Relaxed structures: In0.5Ga0.5Sb/In0.25Al0.625Ga0.125Sb on GaSb(001)

Each layer is strained to the substrate's lattice, and an alloy is one quasirandom cell.

A superlattice of the two layers (Al13Ga16In19Sb48), relaxed in r2SCAN:
96
Lattice="8.6394 0 0 0 8.6394 0 0 0 38.6944" pbc="T T T"
Ga 4.371 4.336 0.813
Ga 8.583 4.35 0.769
Ga 4.384 8.61 0.775
In 8.597 8.623 0.83
Sb 2.148 4.333 2.23
Sb 2.287 8.635 2.345
Sb 6.486 4.39 2.385
Sb 6.369 8.56 2.495
In 2.212 2.206 4.028
In 2.201 6.441 4.041
Ga 6.441 6.438 4.036
In 6.442 2.193 4.096
Sb 8.539 6.476 5.6
Sb 0.027 2.149 5.732
Sb 4.425 6.38 5.725
Sb 4.307 2.273 5.861
Ga 4.367 4.372 7.422
In 8.613 4.357 7.399
In 4.353 8.604 7.409
In 8.598 8.587 7.406
Sb 2.263 4.427 8.985
Sb 6.394 4.323 9.095
Sb 2.155 8.534 9.095
Sb 6.477 0.005 9.203
In 2.194 2.195 10.656
Ga 6.444 2.196 10.674
Ga 2.195 6.444 10.659
Ga 6.451 6.451 10.663
Sb 0.005 6.382 12.134
Sb 8.544 2.272 12.241
Sb 4.322 6.48 12.235
Sb 4.416 2.146 12.346
Ga 4.343 4.35 13.795
Ga 8.601 4.367 13.821
Ga 4.363 8.594 13.837
In 8.62 8.611 13.804
Sb 2.17 4.321 15.279
Sb 2.255 0.004 15.399
Sb 6.454 4.425 15.372
Sb 6.408 8.529 15.489
In 6.443 2.197 17.037
In 2.205 2.206 17.092
In 2.196 6.438 17.08
Ga 6.444 6.435 17.07
Sb 8.615 2.254 18.748
Sb 8.536 6.388 18.653
Sb 4.425 6.455 18.763
Sb 4.356 2.174 18.866
Ga 8.57 4.35 20.322
Al 4.385 8.606 20.331
In 8.575 8.611 20.322
Al 4.368 4.345 20.369
Sb 2.13 4.35 21.78
Sb 2.242 8.611 21.85
Sb 6.489 4.338 21.986
Sb 6.399 8.614 22.059
In 2.162 2.179 23.521
Al 6.474 2.172 23.542
In 2.157 6.46 23.579
Ga 6.467 6.459 23.592
Sb 4.405 2.17 25.179
Sb 8.55 2.158 25.172
Sb 4.398 6.468 25.225
Sb 8.548 6.48 25.216
Al 4.357 0.017 26.738
Al 8.596 0.016 26.739
Al 4.354 4.301 26.736
Al 8.594 4.302 26.738
Sb 2.155 0.082 28.234
Sb 2.164 4.238 28.219
Sb 6.479 0.002 28.347
Sb 6.464 4.315 28.331
Al 2.17 2.171 29.878
Al 6.466 2.169 29.882
In 2.173 6.471 29.887
Al 6.464 6.468 29.881
Sb 8.626 2.243 31.404
Sb 4.331 2.148 31.458
Sb 8.542 6.401 31.489
Sb 4.416 6.493 31.545
Al 4.355 4.298 33.026
Al 4.371 0.023 33.075
In 8.585 0.027 33.089
Ga 8.579 4.3 33.061
Sb 2.156 4.301 34.488
Sb 2.249 0.018 34.62
Sb 6.454 4.3 34.67
Sb 6.389 0.011 34.802
In 2.194 2.205 36.319
Al 6.451 2.195 36.306
In 2.187 6.435 36.257
Ga 6.447 6.437 36.26
Sb 8.546 6.411 37.837
Sb 8.545 2.241 37.9
Sb 4.409 6.45 37.933
Sb 4.423 2.176 37.998
